Relaxed structures: amorphous Zn61In29Si10 oxide

A learned potential made each cell by melting and quenching, and DFT then relaxed it at 0 K.

A cell of the glass, with its volume free (In12O55Si5Zn27), relaxed in r2SCAN+rVV10:
99
Lattice="10.7041 0 0 0 10.7041 0 0 0 10.7041" pbc="T T T"
O 8.85 3.225 0.132
Zn 10.318 9.105 0.086
O 9.89 7.181 0.192
O 8.827 10.154 0.514
Zn 10.643 2.503 0.554
O 1.708 3.334 0.572
O 6.037 3.984 0.596
O 1.354 9.649 0.614
Zn 2.807 1.834 1.206
Zn 2.168 8.171 1.396
O 6.823 8.212 1.404
In 2.122 5.09 1.545
Zn 4.977 9.177 1.472
Zn 5.796 1.39 1.576
O 4.223 5.515 1.75
O 7.759 5.861 1.689
O 4.385 2.707 2.007
Si 5.12 4.165 1.952
Zn 10.205 6.485 2.017
O 10.344 1.434 2.148
In 8.426 3.875 2.173
O 10.433 4.518 2.204
In 8.545 0.289 2.27
O 7.405 2.03 2.491
Si 7.517 7.256 2.549
O 1.355 6.798 2.587
O 3.574 8.444 2.779
O 5.279 10.615 2.773
O 2.234 1.097 2.869
O 9.009 7.568 3.135
Si 0.678 0.967 3.324
O 5.923 4.348 3.344
Zn 4.54 6.814 3.265
O 2.431 4.349 3.579
O 6.428 7.155 3.75
O 0.392 10.126 3.702
Zn 3.933 0.903 3.91
Zn 0.533 3.848 3.869
Zn 6.185 9.406 4.031
O 8.058 10.036 3.976
Zn 2.234 9.277 4.05
Zn 6.735 2.42 4.352
O 8.362 3.807 4.359
Zn 9.699 8.893 4.408
O 0.364 2.019 4.559
Zn 4.131 4.111 4.65
In 1.861 6.268 4.641
Zn 7.123 5.276 4.776
O 4.827 2.268 4.896
O 3.934 6.135 4.98
O 0.344 5.09 5.339
O 1.206 8.135 5.267
O 3.057 10.545 5.319
O 7.529 1.529 5.91
In 9.386 2.421 5.863
O 6.03 9.239 5.891
Zn 7.653 10.342 6.099
O 9.237 9.073 6.323
O 5.597 4.365 6.353
O 7.21 6.358 6.369
Zn 5.191 6.406 6.513
Zn 1.968 0.984 6.593
In 4.243 9.589 6.871
O 10.669 1.002 6.99
In 4.994 2.446 7.041
In 0.607 8.907 7.111
Zn 0.06 5.139 7.151
O 2.856 2.555 7.255
O 9.173 3.823 7.341
Zn 7.353 4.628 7.462
In 8.513 7.482 7.517
O 4.103 7.58 7.572
O 5.164 0.537 7.801
O 10.648 7.062 7.848
O 2.306 9.971 7.833
Si 10.159 0.732 8.541
O 8.556 0.965 8.673
O 6.296 3.457 8.813
O 0.702 4.625 8.939
O 8.348 5.736 8.902
O 10.494 9.86 8.873
O 7.45 8.461 9.004
In 2.199 3.073 9.168
Zn 9.507 4.21 9.304
O 0.381 1.678 9.5
Zn 4.748 0.263 9.642
O 3.868 4.327 9.574
Zn 0.561 6.495 9.65
In 4.001 7.223 9.58
Zn 7.616 10.176 9.73
Zn 2.047 10.375 9.73
Zn 7.522 2.222 9.792
Si 5.436 4.449 9.823
O 5.75 6.064 9.754
O 3.15 1.26 10.123
In 7.671 6.952 10.443
O 4.31 9.133 10.39
O 6.373 0.819 10.557
O 2.266 6.713 10.639

A cell of the glass, with its volume free (In14O57Si4Zn28), relaxed in r2SCAN+rVV10:
103
Lattice="10.895 0 0 0 10.895 0 0 0 10.895" pbc="T T T"
O 0.75 0.71 0.177
O 6.301 1.833 0.21
O 7.534 10.379 0.279
Zn 9.164 8.111 0.413
Zn 1.614 2.478 0.466
Zn 0.921 5.779 0.643
Si 7.69 1.058 0.696
O 4.444 7.748 0.687
O 5.587 4.902 0.796
In 6.164 8.827 0.781
O 0.301 3.919 0.936
Zn 3.732 0.11 1.142
Zn 5.037 3.067 1.181
O 3.3 2.018 1.294
O 10.61 7.29 1.374
O 7.677 7.464 1.407
Zn 1.494 8.286 1.451
In 7.459 5.356 1.782
Zn 0.65 0.257 2.015
In 4.218 6.174 2.039
O 2.139 6.568 2.099
O 2.213 9.946 2.162
O 7.846 1.155 2.336
O 5.134 10.203 2.255
Zn 10.414 3.755 2.734
O 5.553 2.604 3.071
O 8.508 4.048 3.089
Zn 9.98 6.981 3.136
O 10.137 10.254 3.068
Zn 6.093 0.669 3.167
O 0.368 1.94 3.182
Zn 3.495 2.479 3.173
O 5.969 5.67 3.241
O 3.362 4.398 3.273
Zn 9.395 1.199 3.507
O 4.391 7.705 3.625
Zn 1.791 5.494 3.661
In 3.551 9.542 3.753
O 10.726 5.349 3.922
O 3.331 0.825 4.193
Zn 7.33 2.702 4.289
Zn 5.132 4.204 4.325
O 0.033 8.083 4.502
Si 10.371 9.601 4.529
O 8.277 7.089 4.587
In 5.972 7.078 4.75
Zn 8.611 5.031 4.876
In 1.432 1.474 4.977
O 6.417 0.865 5.087
O 8.978 1.896 5.288
O 8.898 9.597 5.287
O 6.912 4.244 5.374
O 0.485 10.537 5.387
O 2.014 5.819 5.559
O 3.255 9.043 5.782
O 4.313 3.258 5.914
Si 8.334 8.164 5.878
In 4.561 1.17 6.043
In 0.106 6.494 6.082
O 0.975 3.024 6.232
Zn 2.619 4.086 6.333
O 6.787 8.351 6.322
Zn 7.843 0.575 6.37
O 5.061 6.158 6.371
Zn 9.89 3.04 6.632
O 9.619 4.976 6.582
In 3.191 7.054 6.74
O 2.599 0.943 6.806
Zn 5.873 4.346 6.983
O 9.294 7.606 7.045
In 1.751 9.835 6.956
O 1.186 7.813 7.426
O 5.385 0.261 7.734
O 8.51 0.054 8.018
Zn 1.332 1.966 8.026
O 3.05 5.039 7.986
Zn 5.956 7.313 7.969
Zn 8.898 5.957 8.211
O 6.436 3.001 8.29
O 7.006 5.761 8.354
O 4.034 7.93 8.416
O 10.225 2.475 8.501
O 0.901 10.884 8.511
Zn 4.787 9.657 8.75
Zn 7.891 9.526 9.04
Zn 0.219 7.776 9.183
In 5.19 1.617 9.274
Si 2.943 4.339 9.431
O 10.417 5.888 9.446
In 9.985 0.474 9.461
O 1.779 3.185 9.495
O 6.348 8.609 9.48
O 4.305 3.501 9.838
In 6.451 4.405 9.825
O 9.71 9.086 9.798
In 9.959 3.795 10.093
Zn 3.302 7.354 10.101
Zn 1.949 10.365 10.089
O 3.89 10.877 10.089
O 1.683 8.455 10.378
O 2.638 5.517 10.521
O 8.994 1.693 10.872
O 8.226 4.565 10.889

A cell of the glass, with its volume free (In14O57Si4Zn28), relaxed in r2SCAN+rVV10:
103
Lattice="10.9459 0 0 0 10.9459 0 0 0 10.9459" pbc="T T T"
O 2.778 4.122 0.012
O 2.378 1.568 0.149
O 4.531 10.121 0.101
Zn 8.393 9.597 0.224
In 0.82 4.982 0.417
O 9.606 5.442 0.433
Zn 5.664 4.783 0.62
O 1.035 7.521 0.731
Si 3.221 2.763 0.841
O 10.866 3.093 0.81
O 4.857 2.85 0.91
O 6.704 9.182 1.198
Zn 9.981 7.032 1.345
O 7.289 1.138 1.392
Zn 9.048 3.772 1.484
In 3.211 7.022 1.518
In 0.543 9.515 1.453
Zn 5.627 10.777 1.503
O 9.5 8.826 1.582
O 10.706 0.565 1.756
O 7.224 4.279 1.821
O 4.822 5.764 2.08
O 1.949 5.449 2.206
O 2.718 2.8 2.417
Zn 8.872 0.71 2.54
In 6.229 2.555 2.559
In 0.611 2.27 2.721
Zn 7.738 8.807 2.724
O 9.279 2.566 3.133
Zn 3.668 4.457 3.126
O 5.296 0.77 3.236
O 10.333 6.44 3.205
Zn 6.463 5.562 3.258
O 7.713 7.041 3.428
O 3.018 7.779 3.466
O 0.847 9.606 3.464
O 8.157 10.376 3.856
O 5.522 3.922 4.019
In 1.219 5.887 4.103
O 0.53 3.819 4.202
Si 9.105 6.744 4.241
O 5.406 8.848 4.412
O 1.308 1.172 4.505
Si 3.783 8.683 4.549
Zn 6.38 10.599 4.533
Zn 9.595 3.551 4.731
O 3.093 10.206 4.674
Si 1.418 10.485 4.653
Zn 4.186 1.036 4.798
O 2.984 4.902 4.959
O 8.787 5.334 4.967
O 9.532 7.985 5.179
In 1.854 3.049 5.596
Zn 8.951 9.85 5.586
In 4.801 4.306 6.042
O 3.678 8.004 6.046
O 5.582 0.383 6.138
O 3.732 2.378 6.052
O 6.196 5.96 6.078
O 0.759 6.33 6.147
O 0.767 9.992 6.055
In 5.919 7.954 6.399
Zn 0.075 8.119 6.499
O 8.784 0.63 6.671
O 9.539 3.564 6.675
In 7.865 4.881 6.798
O 7.636 8.937 6.829
Zn 7.017 1.512 6.861
Zn 2.54 6.561 6.885
O 6.477 3.36 7.014
O 1.207 3.551 7.448
Zn 10.027 1.973 7.479
Zn 10.879 5.055 7.657
O 3.793 5.378 7.743
Zn 4.487 1.1 7.768
Zn 3.583 9.016 7.938
O 10.048 9.088 7.992
O 1.801 8.171 8.087
O 9.029 5.863 8.235
Zn 8.656 7.716 8.253
In 0.902 10.193 8.273
O 3.041 10.798 8.272
O 5.203 8.155 8.396
In 8.192 10.382 8.392
O 0.298 1.206 8.62
O 6.595 0.807 8.766
In 2.679 3.92 8.845
O 4.326 2.667 8.888
Zn 6.113 3.314 9.062
Zn 4.799 6.378 9.159
O 1.066 5.489 9.326
O 7.661 8.672 9.623
O 7.984 3.204 9.721
O 6.238 5.277 9.816
Zn 1.717 7.362 9.816
Zn 8.294 5.088 9.965
O 9.085 0.22 10.23
Zn 5.766 8.904 10.231
Zn 3.047 10.906 10.285
Zn 7.548 1.489 10.437
O 3.603 7.188 10.475
O 1.13 10.193 10.481
In 0.06 1.2 10.67

A cell of the glass, with its volume free (In12O55Si5Zn27), relaxed in r2SCAN+rVV10:
99
Lattice="10.6514 0 0 0 10.6514 0 0 0 10.6514" pbc="T T T"
Zn 9.467 2.355 0.024
O 5.556 0.68 0.065
O 6.358 3.458 0.26
Zn 2.26 8.276 0.29
O 2.898 2.408 0.629
In 7.476 5.249 0.609
In 7.265 10.316 0.645
O 9.232 6.533 0.812
O 1.397 6.427 0.914
In 5.113 7.212 0.901
Zn 3.969 0.644 1.128
Zn 4.546 3.508 1.247
O 10.616 3.473 1.207
O 4.06 5.35 1.262
O 8.37 1.297 1.455
O 8.96 9.087 1.841
O 0.774 0.457 1.853
O 5.922 9.202 1.915
Zn 6.997 2.526 2.015
O 3.438 8.005 1.995
O 6.667 6.44 2.213
O 8.351 4.059 2.479
In 10.102 7.088 2.624
Si 9.986 3.841 2.67
In 2.461 5.93 2.699
O 3.182 0.292 2.845
O 5.306 2.568 2.787
In 9.611 0.373 2.901
In 1.92 2.056 2.927
Zn 1.537 9.622 3.057
O 2.797 3.881 3.218
O 0.083 5.151 3.243
In 7.314 8.303 3.167
O 1.168 7.767 3.445
In 4.327 9.3 3.398
O 10.354 2.534 3.608
Zn 7.472 5.299 3.778
O 7.863 10.352 3.896
O 8.581 7.008 4.106
Zn 4.484 3.596 4.2
O 0.205 10.316 4.474
O 5.732 5.263 4.64
O 3.298 6.429 4.567
O 5.524 7.976 4.664
Si 4.807 6.532 5.117
O 2.981 9.201 5.069
O 5.668 0.122 5.212
O 2.03 2.003 5.18
Si 7.275 0.348 5.258
O 7.558 1.964 5.358
Zn 0.435 3.214 5.386
O 8.594 4.473 5.362
Zn 1.756 7.585 5.388
Zn 9.805 9.472 5.9
In 1.842 0.122 5.961
Zn 8.949 6.517 5.962
O 4.663 3.368 6.142
Si 8.329 3.129 6.245
O 10.445 7.685 6.238
Zn 4.676 9.369 6.268
O 1.48 4.437 6.387
O 8.06 10.189 6.448
Zn 5.021 1.558 6.493
O 9.76 2.535 6.734
O 4.793 6.365 6.744
Zn 2.854 3.22 6.837
Zn 6.017 4.816 6.774
O 3.602 0.24 7.061
O 7.54 6.425 7.286
O 2.102 7.477 7.381
O 0.347 10.296 7.381
O 7.39 3.609 7.52
Zn 1.016 5.809 7.478
O 6.066 1.149 8.089
Zn 10.177 1.236 8.126
Zn 3.885 7.476 8.068
O 5.286 8.93 8.063
Zn 0.536 8.388 8.171
Zn 7.56 10.543 8.293
Zn 8.563 5.283 8.402
Zn 6.76 7.709 8.549
O 3.206 2.35 8.621
O 10.31 6.308 8.712
In 4.381 0.14 8.988
O 8.593 1.285 9.298
Zn 6.861 2.507 9.281
O 1.76 4.273 9.629
O 7.841 9.121 9.63
O 0.765 1.8 9.689
Si 2.174 2.684 9.813
O 8.868 4.191 9.939
O 3.632 7.28 9.926
O 6.405 6.538 10.029
O 0.48 8.911 10.086
Zn 2.93 5.572 10.37
O 2.959 10.183 10.424
In 0.015 5.24 10.519
Zn 1.067 0.058 10.587
Zn 9.368 8.297 10.588

A cell of the glass, with its volume free (In14O57Si4Zn28), relaxed in r2SCAN+rVV10:
103
Lattice="10.8565 0 0 0 10.8565 0 0 0 10.8565" pbc="T T T"
O 6.184 6.155 0.025
Zn 5.041 7.664 0.033
In 9.757 6.988 0.239
O 4.978 9.553 0.323
O 7.598 0.72 0.397
O 0.913 2.752 0.384
O 2.21 10.735 0.498
Zn 10.006 1.767 0.81
In 0.258 9.886 0.873
O 8.883 3.296 1.066
O 3.274 3.998 1.174
O 0.57 5.862 1.158
In 2.615 1.908 1.329
O 9.402 8.701 1.391
O 6.042 3.55 1.537
O 3.617 7.503 1.473
Zn 6.948 5.324 1.601
Zn 7.263 2.107 1.719
Zn 8.126 10.191 1.731
In 3.498 9.644 1.802
O 8.679 6.063 1.869
Zn 9.985 4.621 1.994
O 10.008 0.367 2.148
Zn 2.021 6.759 2.268
O 6.917 8.63 2.585
O 1.314 8.862 2.633
O 3.851 0.746 2.719
Zn 4.476 4.207 2.695
Zn 5.206 7.473 2.751
O 7.269 0.645 3.093
O 1.43 2.022 3.139
O 5.608 5.684 3.107
Zn 8.591 7.632 3.099
Zn 10.73 1.083 3.74
O 4.379 9.039 3.667
O 2.382 5.681 3.813
O 10.405 4.343 3.878
In 1.631 3.799 4.032
O 3.909 2.915 4.17
O 7.812 3.605 4.171
Si 0.691 8.81 4.169
In 6.273 9.779 4.172
Si 3.897 1.255 4.268
O 10.116 8.08 4.347
Zn 6.843 5.289 4.536
O 7.726 6.951 4.78
O 0.368 10.331 4.832
In 7.418 1.559 4.896
Si 9.294 3.727 4.892
O 5.33 0.836 5.018
O 1.806 8.144 5.148
O 9.643 2.116 5.157
O 2.907 0.444 5.306
Zn 3.438 9.131 5.36
Zn 1.845 6.146 5.74
O 7.656 10.197 5.669
Zn 4.027 4.106 5.834
Zn 9.522 9.834 5.818
O 2.062 4.034 6.035
O 5.721 4.966 6.083
O 9.137 4.541 6.285
In 9.058 6.8 6.318
O 5.134 8.735 6.336
Zn 5.459 6.798 6.644
In 1.347 0.211 6.727
O 7.105 1.985 6.897
O 0.209 6.285 6.921
Zn 5.18 1.114 7.037
O 3.396 6.309 7.04
Zn 6.956 9.072 7.249
O 10.153 0.328 7.275
O 9.692 8.589 7.339
Zn 8.979 1.859 7.351
O 4.427 2.851 7.35
Zn 6.279 3.693 7.466
O 7.228 7.078 7.573
O 2.15 9.359 7.646
Zn 2.594 3.261 7.839
Zn 10.394 4.706 8.006
Zn 4.049 9.066 8.054
In 0.751 7.884 8.161
O 1.918 1.417 8.303
O 4.649 10.832 8.478
O 9.587 2.961 8.726
Si 3.403 6.294 8.675
O 1.157 4.043 8.832
O 7.369 10 8.854
O 4.534 7.444 8.985
In 9.399 10.044 8.987
Zn 7.186 6.124 9.241
O 6.732 4.022 9.283
O 3.735 4.847 9.348
Zn 0.406 2.135 9.366
O 1.998 6.697 9.395
O 9.181 5.702 9.549
Zn 3.071 0.552 9.592
O 10.708 8.56 9.95
Zn 8.511 3.799 10.08
In 5.987 0.15 10.154
O 10.435 0.464 10.23
O 4.328 1.735 10.625
In 5.048 3.755 10.55
In 1.747 4.728 10.673

A cell of the glass, with its volume free (In12O55Si5Zn27), relaxed in r2SCAN+rVV10:
99
Lattice="10.7675 0 0 0 10.7675 0 0 0 10.7675" pbc="T T T"
Zn 7.635 2.845 0.04
Si 4.517 4.983 0.122
O 9.751 9.236 0.127
Si 4.46 9.609 0.069
O 2.958 4.592 0.426
O 0.257 3.463 0.623
Zn 8.967 0.037 0.81
O 4.006 8.292 0.886
O 4.999 0.03 1.051
O 1.063 6.653 1.287
O 5.355 5.473 1.415
O 2.572 1.655 1.492
Zn 10.248 7.866 1.544
O 7.4 0.785 1.743
O 8.828 6.416 1.725
O 1.19 9.42 1.717
O 7.87 3.652 1.885
Zn 2.388 7.997 1.886
Si 5.854 0.778 2.195
O 10.103 0.811 2.245
Zn 4.829 7.026 2.345
O 5.292 2.255 2.516
In 0.812 2.396 2.468
Zn 6.169 4.066 2.63
Zn 8.607 2.047 2.713
Zn 1.605 5.491 2.73
O 6.167 8.266 2.855
Zn 9.162 4.928 3.127
Zn 7.913 7.529 3.081
Zn 3.446 2.033 3.233
O 2.311 3.803 3.348
O 3.133 6.747 3.336
O 9.572 8.569 3.343
In 0.266 10.16 3.533
O 5.688 10.76 3.645
O 9.88 3.117 3.735
O 1.655 0.986 3.852
O 0.154 5.662 3.978
Si 5.801 9.186 4.146
O 5.587 4.995 4.211
Zn 3.726 4.81 4.265
O 8.2 6.21 4.547
O 4.375 8.869 4.817
O 1.05 8.632 4.895
Zn 2.759 7.762 4.988
In 10.048 7.236 5.076
O 4.011 1.993 5.215
O 6.976 9.05 5.216
Zn 10.041 2.13 5.367
O 10.161 0.212 5.499
Zn 0.957 4.716 5.492
Zn 5.556 0.941 5.614
Zn 2.086 1.477 5.625
O 7.456 1.319 5.757
In 6.706 5.549 5.893
O 2.92 4.826 6.029
O 0.832 2.91 6.21
In 8.331 10.19 6.223
Zn 4.001 3.195 6.681
O 8.167 4.179 6.712
O 10.708 5.958 6.75
O 9.607 8.512 6.717
In 0.692 9.621 6.742
Zn 4.641 8.795 6.799
O 2.146 0.172 6.967
O 2.83 7.713 7.002
O 5.605 7.089 7.102
O 5.386 4.379 7.242
Zn 7.582 2.444 7.284
O 5.135 10.618 7.269
In 3.836 5.925 7.641
Zn 1.522 3.423 7.942
Zn 1.096 6.965 8.001
Zn 3.503 0.425 8.214
In 9.311 5.084 8.175
O 8.231 10.207 8.3
O 3.218 2.448 8.442
O 2.035 5.275 8.624
Zn 6.488 0.049 8.785
O 0.694 8.848 8.755
O 6.777 1.963 8.948
O 10.541 3.391 8.863
Zn 6.15 3.887 8.901
In 9.293 8.505 8.941
Zn 6.04 7.466 9.049
O 7.859 7.052 9.153
O 4.754 6.018 9.644
O 10.29 6.332 9.579
O 7.861 4.447 9.701
O 5.649 9.261 9.774
O 0.977 1.308 9.965
O 3.215 10.309 9.999
Si 10.564 2.411 10.173
O 9.169 1.687 10.498
In 3.202 2.398 10.546
O 5.107 3.482 10.522
In 1.062 5.287 10.508
In 1.088 10.055 10.5
Zn 8.316 5.991 10.761
